Relaxed structures from a DFT study of the aqueous oxidation of the Ga-P bond of Ga(OH)2(H2O)-PH2 (a cluster model of GaP) by H2O2 with H3O⁺; 3 further explicit waters, its parts already together, multistep oxidation

They can include metastable forms and fragments. Learned potentials proposed many of the starting structures.

The reactants' complex (1 Ga, 17 H, 9 O and 1 P atoms, charge +1, singlet), relaxed in B3LYP-D4 in a continuum of water:
28
pbc="F F F"
O 1.531 0.944 -0.473
Ga -0.069 1.467 -1.273
O -0.889 -0.294 -1.44
O -1.11 2.186 0.235
P -0.182 2.907 -3.085
O 2.271 -1.42 -1.529
O 1.022 -2.127 -1.399
O -1.243 0.579 2.25
O -2.615 -0.908 0.405
O 1.29 -0.204 1.945
O 1.038 -2.801 1.15
H 2.228 1.613 -0.554
H -0.201 -1.028 -1.451
H -1.207 1.599 1.064
H -1.992 2.529 0.01
H 0.334 1.93 -3.981
H -1.542 2.585 -3.351
H 2.055 -0.518 -1.153
H 1.044 -2.458 -0.446
H -0.294 0.277 2.305
H -1.486 0.926 3.122
H -1.573 -0.545 -0.731
H -2.217 -0.492 1.205
H -2.639 -1.86 0.589
H 1.991 0.078 2.552
H 1.456 0.269 1.083
H 1.807 -3.33 1.413
H 1.191 -1.903 1.538

The products' complex (1 Ga, 17 H, 9 O and 1 P atoms, charge +1, singlet), relaxed in B3LYP-D4 in a continuum of water:
28
pbc="F F F"
O -1.329 -0.865 0.075
Ga 0.369 -0.99 0.986
O 1.339 -2.412 0.405
O -0.075 -0.727 2.741
P 2.888 -1.525 -2.263
O 3.003 -0.215 -1.514
O 1.305 0.525 0.257
O -0.428 2.134 -0.902
O -2.444 1.397 0.796
O -1.443 1.53 3.268
O -0.833 -0.183 -2.396
H -1.858 -0.06 0.379
H 1.109 -3.229 0.873
H 0.653 -0.94 3.345
H 0.698 1.206 -0.172
H 3.51 -2.612 -1.629
H 1.57 -1.944 -2.498
H 3.48 -1.47 -3.536
H 1.988 0.248 -0.447
H -1.196 -0.719 -0.919
H -0.245 3.078 -1.024
H -1.586 -0.17 -3.006
H -2.187 1.522 1.753
H -3.398 1.552 0.734
H -0.915 0.694 3.159
H -2.062 1.351 3.992
H -1.222 2.069 -0.318
H -0.688 0.754 -2.137

An intermediate (1 Ga, 17 H, 9 O and 1 P atoms, charge +1, singlet), relaxed in B3LYP-D4 in a continuum of water:
28
pbc="F F F"
O 1.76 -0.61 -0.112
Ga 0.446 -1.722 0.588
O 0.888 -3.479 0.358
O -1.174 -1.319 -0.382
P -0.127 -1.043 2.82
O 0.201 0.467 3.156
O -0.303 2.579 -0.543
O 0.975 0.857 -2.231
O -0.792 -1.077 -2.942
O -2.208 0.905 0.441
O 1.463 1.659 1.354
H 2.627 -1.042 -0.162
H 0.273 -4.077 0.809
H -1.63 -0.458 -0.084
H -1.072 -1.266 -1.391
H 0.503 -1.843 3.79
H -1.49 -1.24 3.1
H 0.719 1.005 2.405
H -0.443 3.482 -0.866
H 1.366 0.309 -1.497
H 0.14 2.081 -1.275
H 1.72 1.149 -2.778
H -0.154 -0.323 -2.873
H -1.563 -0.724 -3.412
H -3.087 1.104 0.084
H -1.605 1.599 0.073
H 0.832 2.146 0.771
H 1.734 0.883 0.799

An intermediate (1 Ga, 17 H, 9 O and 1 P atoms, charge +1, singlet), relaxed in B3LYP-D4 in a continuum of water:
28
pbc="F F F"
O -0.308 0.047 1.313
Ga 0.986 -0.71 0.094
O 2.488 0.296 0.377
O 0.217 -0.191 -1.616
P 0.915 -3.069 0.185
O -1.797 -1.887 -1.747
O -0.219 -3.702 -0.617
O -0.208 2.653 1.11
O 2.451 2.846 1.221
O -2.671 -0.738 0.587
O -0.473 2.307 -1.599
H -1.253 -0.261 1.091
H 3.297 -0.109 0.031
H -0.078 0.785 -1.648
H -0.587 -0.759 -1.819
H 2.184 -3.55 -0.203
H 0.883 -3.433 1.549
H -2.269 -2.184 -2.539
H -1.276 -2.666 -1.403
H -0.318 1.058 1.307
H 0.761 2.855 1.242
H -0.705 3.238 1.702
H 2.555 1.901 0.932
H 2.841 2.888 2.107
H -2.497 -1.19 -0.274
H -3.063 -1.414 1.16
H -1.382 2.448 -1.904
H -0.476 2.542 -0.639

An intermediate (1 Ga, 17 H, 9 O and 1 P atoms, charge +1, singlet), relaxed in B3LYP-D4 in a continuum of water:
28
pbc="F F F"
O 0.412 3.013 0.812
Ga 0.35 1.266 0.253
O 1.04 -0.086 1.521
O 2.396 1.532 -0.404
P -0.002 0.38 -1.92
O -1.346 -0.306 -2.209
O -1.517 0.892 1.058
O -1.023 -1.705 1.691
O -3.346 0.898 -0.852
O 3.479 -0.75 0.633
O -1.767 -2.564 -0.734
H -0.418 3.263 1.243
H 1.927 -0.469 1.282
H 2.99 0.79 -0.136
H 2.797 2.347 -0.061
H 0.267 1.401 -2.859
H 1.078 -0.496 -2.171
H -1.615 -1.768 -1.307
H -2.26 0.979 0.386
H -1.311 -2.29 2.408
H 0.393 -0.837 1.665
H -3.56 1.757 -1.247
H -1.575 -0.033 1.402
H -2.703 0.471 -1.476
H 4.23 -0.75 1.248
H 3.599 -1.534 0.072
H -1.285 -2.134 0.829
H -1.231 -3.268 -1.13

An intermediate (1 Ga, 17 H, 9 O and 1 P atoms, charge +1, singlet), relaxed in B3LYP-D4 in a continuum of water:
28
pbc="F F F"
O -0.357 -2.375 -1.14
Ga 0.321 1.41 -1.001
O 1.243 -0.193 -1.203
O 0.36 2.379 -2.548
P 1.057 2.558 0.983
O 1.701 1.623 2.092
O -1.492 0.953 -0.54
O -0.209 -2.139 1.649
O -2.46 -0.928 -2.05
O 2.196 -0.73 1.232
O -1.646 0.131 1.896
H 0.289 -1.627 -1.245
H 1.887 -0.153 -1.928
H 0.018 3.277 -2.427
H -1.924 0.254 -1.138
H 0.018 3.252 1.623
H 1.981 3.579 0.695
H 1.968 -0.617 0.265
H -3.313 -1.271 -1.743
H 1.941 0.67 1.781
H 0.694 -1.758 1.673
H -0.332 -2.357 0.697
H -1.788 -1.61 -1.792
H -1.605 0.635 0.425
H 0.036 -3.135 -1.595
H 3.122 -1.014 1.272
H -1.163 -0.741 1.869
H -2.544 -0.074 2.198
